Relaxed structures: F-43m CdTe(110) on P42/nmc HgI2(001)

2 cells of CdTe(110) on 3 of HgI2(001), with [1-10] along [100]; the film is strained by +1.2% and −4.6% in the plane and +1.3% along its normal. The learned potential PET-MAD placed the film on the substrate, for up to three pairs of terminations. DFT then relaxed up to 6 Å on each side of the interface, with the rest of the substrate held and the rest of the film rigid, and the same atoms of each slab alone.

The interface (20 Cd, 12 Hg, 24 I and 20 Te atoms), relaxed in r2SCAN+rVV10:
76
Lattice="4.4026 0 0 0 13.2078 0 0 0 60.48" pbc="T T F"
I 2.215 -0.001 7.008
I 2.215 4.402 7.008
I 2.215 8.805 7.008
Hg 0.015 4.395 8.78
Hg 0.015 8.798 8.78
Hg 0.015 13.2 8.78
I 0.012 2.199 10.545
I 0.012 6.602 10.545
I 0.012 11.005 10.545
I 2.201 0 13.192
I 2.201 4.403 13.192
I 2.201 8.805 13.192
Hg 2.201 2.201 14.962
Hg 2.201 6.604 14.962
Hg 2.201 11.006 14.962
I 0 2.201 16.732
I 0 6.604 16.732
I 0 11.006 16.732
I 2.201 0 19.478
I 2.201 4.403 19.478
I 2.201 8.805 19.478
Hg 0 0 21.248
Hg 0 4.403 21.248
Hg 0 8.805 21.248
I 0 2.201 23.017
I 0 6.604 23.017
I 0 11.006 23.017
I 2.182 4.451 25.536
I 2.154 13.046 25.766
I 2.161 8.85 25.908
Hg 2.218 2.207 27.239
Hg 2.127 6.439 27.495
Hg 2.124 10.959 27.736
I 0.002 2.349 28.984
I 4.338 6.607 29.233
I 4.334 11.245 29.536
Te 2.135 8.19 32.011
Te 2.16 1.536 32.065
Cd 4.336 9.693 32.665
Cd 4.361 2.976 32.858
Cd 2.142 0.198 34.505
Cd 2.133 6.857 34.459
Te 4.336 5.093 34.61
Te 4.343 11.661 34.596
Te 2.134 1.717 36.89
Cd 4.335 3.446 36.89
Te 2.134 8.321 36.89
Cd 4.335 10.05 36.89
Cd 2.134 0.144 39.227
Te 4.336 5.019 39.227
Cd 2.134 6.748 39.227
Te 4.336 11.622 39.227
Te 2.134 1.717 41.564
Cd 4.335 3.446 41.564
Te 2.134 8.321 41.564
Cd 4.335 10.05 41.564
Cd 2.134 0.144 43.901
Te 4.336 5.019 43.9
Cd 2.134 6.748 43.901
Te 4.336 11.622 43.9
Te 2.134 1.717 46.237
Cd 4.335 3.446 46.237
Te 2.134 8.321 46.237
Cd 4.335 10.05 46.237
Cd 2.134 0.144 48.574
Te 4.336 5.019 48.574
Cd 2.134 6.748 48.574
Te 4.336 11.622 48.574
Te 2.134 1.781 50.849
Te 2.134 8.385 50.849
Cd 4.336 3.536 51.006
Cd 4.336 10.14 51.006
Cd 2.135 6.273 52.613
Cd 2.135 12.877 52.613
Te 4.336 4.86 53.467
Te 4.336 11.464 53.467

The strained slab of F-43m CdTe(110) alone (20 Cd and 20 Te atoms), relaxed in r2SCAN+rVV10:
40
Lattice="4.4026 0 0 0 13.2078 0 0 0 34.56" pbc="T T F"
Te 2.121 1.561 6.545
Te 2.121 8.165 6.545
Cd 4.322 2.974 7.399
Cd 4.322 9.578 7.399
Cd 2.12 0.237 9.005
Cd 2.12 6.841 9.005
Te 4.321 5.085 9.163
Te 4.321 11.689 9.163
Te 2.12 1.719 11.438
Cd 4.321 3.449 11.439
Te 2.12 8.323 11.438
Cd 4.321 10.053 11.439
Cd 2.12 0.147 13.775
Te 4.322 5.021 13.775
Cd 2.12 6.751 13.775
Te 4.322 11.625 13.775
Te 2.12 1.719 16.112
Cd 4.321 3.449 16.112
Te 2.12 8.323 16.112
Cd 4.321 10.053 16.112
Cd 2.12 0.147 18.449
Te 4.322 5.021 18.448
Cd 2.12 6.751 18.449
Te 4.322 11.625 18.448
Te 2.12 1.719 20.785
Cd 4.321 3.449 20.786
Te 2.12 8.323 20.785
Cd 4.321 10.053 20.786
Cd 2.12 0.147 23.122
Te 4.322 5.021 23.122
Cd 2.12 6.751 23.122
Te 4.322 11.625 23.122
Te 2.12 1.783 25.397
Te 2.12 8.387 25.397
Cd 4.322 3.539 25.555
Cd 4.322 10.143 25.555
Cd 2.121 6.276 27.161
Cd 2.121 12.88 27.161
Te 4.322 4.863 28.015
Te 4.322 11.467 28.015
